Relaxed structures from a DFT study of the gas-phase insertion AlH(CH3)2 + SiF2 → AlH(SiF2CH3)(CH3)

They can include metastable forms and fragments. Learned potentials proposed many of the starting structures.

A free molecule (1 Al, 2 C, 2 F, 7 H and 1 Si atoms, singlet), relaxed in ωB97X-D3(BJ):
13
pbc="F F F"
Al 0.686 0.295 -1.083
C 2.257 1.432 -0.912
H 2.486 1.711 0.128
H 3.146 0.928 -1.332
H 2.128 2.362 -1.494
C -2.246 -1.191 0.711
H -2.931 -0.445 0.279
H -2.646 -1.506 1.688
H -2.23 -2.067 0.043
Si -0.542 -0.485 0.902
F -0.646 0.728 1.962
F 0.357 -1.61 1.634
H 0.181 -0.153 -2.525
